Relaxed point defects in GeO2 (P21/c)

Each is one defect in a periodic cell, named by the atoms that it adds and removes. Nearby atoms may have rearranged, and its site needn't be the most stable one. Unless it was free, the lattice is the bulk crystal's, which may come from another functional.

O in place of one Ge atom (Ge35O73, charge +3, atomic moments summing to 2.5 μB), loosely relaxed in r2SCAN:
108
Lattice="8.4522 0 -5.2032 -1.1041 -8.64 5.2049 -5.1399 0 -10.4116" pbc="T T T"
O 2.235 -0.941 -14.377
Ge 2.627 -2.228 -13.065
O 4.211 -0.973 -12.715
Ge 0.032 -2.164 -11.915
O 1.687 -1.237 -11.763
O 3.311 -3.309 -11.657
O 4.38 -0.201 -11.731
O -0.992 -1.012 -10.882
O 0.616 -3.321 -10.584
Ge 2.212 -4.281 -10.461
Ge 2.142 -0.012 -10.345
O -3.534 -0.968 -10.189
O 3.797 -0.868 -10.052
O -1.915 -3.321 -9.949
Ge -0.457 -4.34 -9.361
O 1.174 -5.234 -9.206
O 1.095 -0.952 -9.157
O 2.755 -7.419 -9.052
O 2.755 -3.099 -9.052
O -4.585 -3.014 -8.991
Ge -2.909 -2.196 -8.981
Ge 4.386 -2.204 -8.828
O -1.504 -5.456 -8.31
O -1.578 -1.075 -8.253
O 5.837 -1.149 -8.281
O 0.073 -7.475 -7.994
O 0.054 -3.153 -8.01
Ge 1.647 -6.46 -7.911
Ge 1.666 -2.178 -7.808
O -4.091 -5.474 -7.651
O 3.267 -1.176 -7.652
O 3.31 -5.577 -7.599
O -2.507 -7.484 -7.32
O 4.855 -3.198 -7.291
O -2.549 -3.088 -7.339
Ge -0.982 -2.209 -6.751
Ge -1.019 -6.488 -6.747
Ge 6.342 -2.174 -6.707
O 0.641 -5.607 -6.576
O 0.6 -1.24 -6.589
O 2.193 -3.419 -6.462
O 2.147 -7.754 -6.419
Ge -3.554 -8.638 -6.304
Ge -3.534 -4.313 -6.33
Ge 3.797 -4.347 -6.256
Ge 3.795 -0.003 -6.266
O 5.261 -5.4 -5.679
O -2.058 -5.3 -5.732
O 5.282 -1.018 -5.696
O -2.014 -1.134 -5.615
O -0.509 -7.651 -5.377
O -0.449 -3.364 -5.403
O 6.861 -3.347 -5.358
Ge 1.134 -4.342 -5.192
Ge 1.111 -0.019 -5.205
O -4.627 -5.236 -5.056
O 2.711 -5.334 -5.027
O 2.709 -1.009 -5.05
O -3.009 -3.217 -4.767
O -3.062 -7.605 -4.736
O 4.277 -7.597 -4.662
O 4.29 -3.33 -4.71
Ge -1.605 -8.612 -4.13
Ge -1.543 -4.292 -4.148
Ge 5.757 -4.34 -4.129
Ge -1.561 -0.018 -4.088
O 0.037 -5.274 -3.984
O 0.055 -0.937 -3.955
O 1.607 -7.408 -3.825
Ge -4.076 -6.418 -3.765
O 1.644 -3.112 -3.825
Ge 3.247 -2.156 -3.68
Ge 3.204 -6.437 -3.618
O 4.725 -5.482 -3.091
O -2.609 -5.408 -3.134
O 4.731 -1.157 -3.089
O -1.068 -7.466 -2.774
O 6.317 -7.468 -2.771
O 6.247 -3.194 -2.757
O -1.027 -3.144 -2.771
Ge 0.538 -6.488 -2.6
Ge 0.572 -2.167 -2.595
O 2.124 -5.482 -2.421
O 2.16 -1.173 -2.423
O -3.628 -7.407 -2.166
O 3.717 -7.489 -2.09
O 3.721 -3.18 -2.104
Ge -2.113 -6.458 -1.548
Ge 5.223 -6.503 -1.523
O -0.519 -5.547 -1.361
O 6.841 -5.533 -1.381
O -0.508 -1.222 -1.362
O 1.065 -7.711 -1.232
O 1.088 -3.365 -1.194
Ge 2.69 -4.344 -1.085
O 4.183 -5.34 -0.504
O -1.667 -7.737 -0.228
O 5.759 -7.648 -0.162
Ge 0.01 -4.323 0.002
O 1.607 -5.287 0.187
O 3.173 -7.63 0.502
Ge 4.65 -8.632 1.072
O -1.063 -5.252 1.232
O 0.518 -7.413 1.357
Ge 2.139 -6.469 1.524
Ge -0.537 -6.483 2.6
O -0.016 -7.693 3.983
Ge -1.108 -8.636 5.189
